Relaxed structures: In0.125Ga0.875As/GaAs0.75Sb0.25 on GaAs(001)

Each layer is strained to the substrate's lattice, and an alloy is one quasirandom cell.

A superlattice of the two layers (As42Ga44In4Sb6), relaxed in r2SCAN:
96
Lattice="7.9917 0 0 0 7.9917 0 0 0 34.8674" pbc="T T T"
Ga 0.022 4.011 0.625
Ga 3.982 3.929 0.731
In 0.047 7.974 0.672
Ga 3.94 0.065 0.775
As 6.024 4.07 2.057
As 5.924 7.911 2.147
As 1.977 3.98 2.152
As 2.058 0.023 2.293
In 6.013 2.017 3.625
Ga 2.011 5.966 3.618
Ga 5.981 5.972 3.593
Ga 1.99 2.032 3.659
As 4.002 5.972 5.043
As 7.987 5.986 5.028
As 3.919 2.01 5.128
As 0.088 2.002 5.158
Ga 0.013 4.022 6.506
Ga 3.987 4.008 6.489
Ga 0.015 7.962 6.501
Ga 3.983 7.971 6.484
As 2.016 4.012 7.905
As 5.978 3.999 7.885
As 2.004 7.975 7.925
As 5.99 7.987 7.904
Ga 2.015 2.012 9.315
Ga 5.978 2.013 9.312
Ga 2.015 5.981 9.319
Ga 5.974 5.977 9.314
As 0 2.089 10.692
As 0.009 5.907 10.671
As 3.984 5.991 10.748
As 3.998 1.998 10.771
Ga 0.024 4.013 12.186
Ga 3.982 4.012 12.184
In 0.009 7.981 12.193
Ga 3.988 7.973 12.176
As 5.995 4.089 13.562
As 2.1 0 13.701
As 2.008 3.998 13.652
As 5.892 7.897 13.66
Ga 2.042 1.995 15.089
In 5.965 2.026 15.112
Ga 2.018 5.999 15.095
Ga 5.972 5.968 15.118
As 0.111 1.978 16.55
As 0.011 6.011 16.509
As 3.982 5.988 16.56
As 3.898 2.001 16.651
Ga 0.095 3.99 17.896
Ga 0.013 0.006 17.979
Ga 3.897 4.018 17.992
Ga 3.987 7.97 18.03
As 6.019 0.026 19.44
As 1.961 3.996 19.436
Sb 6.025 3.985 19.447
As 1.977 7.986 19.425
Ga 1.922 5.996 20.811
Ga 1.988 1.99 20.856
Ga 6.107 6.094 20.922
Ga 6 1.917 21.002
As 0.051 1.98 22.357
As 3.941 1.979 22.351
As 0.063 6.01 22.366
Sb 3.97 6.006 22.362
Ga 0.102 0.004 23.789
Ga 0.082 3.991 23.772
Ga 3.888 0.091 23.872
Ga 3.905 3.899 23.85
As 1.972 0.014 25.327
Sb 6.011 0.017 25.335
As 1.975 3.981 25.326
Sb 6.007 3.977 25.344
Ga 1.991 6.01 26.743
Ga 1.977 1.981 26.758
Ga 5.992 5.998 26.938
Ga 6.009 1.993 26.965
As 3.937 1.971 28.247
As 0.057 1.981 28.265
As 0.052 6.014 28.27
As 3.935 6.022 28.252
Ga 0.102 3.981 29.632
Ga 3.881 3.994 29.602
Ga 0.025 0.022 29.717
Ga 3.967 0.005 29.729
As 6.004 0.028 31.138
As 2.005 3.964 31.124
Sb 5.975 3.983 31.099
As 1.986 0.027 31.166
Ga 1.943 5.975 32.484
Ga 2.016 2.01 32.621
Ga 6.062 6.075 32.59
Ga 5.968 1.936 32.679
As 0.012 2.069 34.019
As 0.044 5.923 33.975
As 3.977 1.977 34.13
Sb 3.959 6.013 34.081
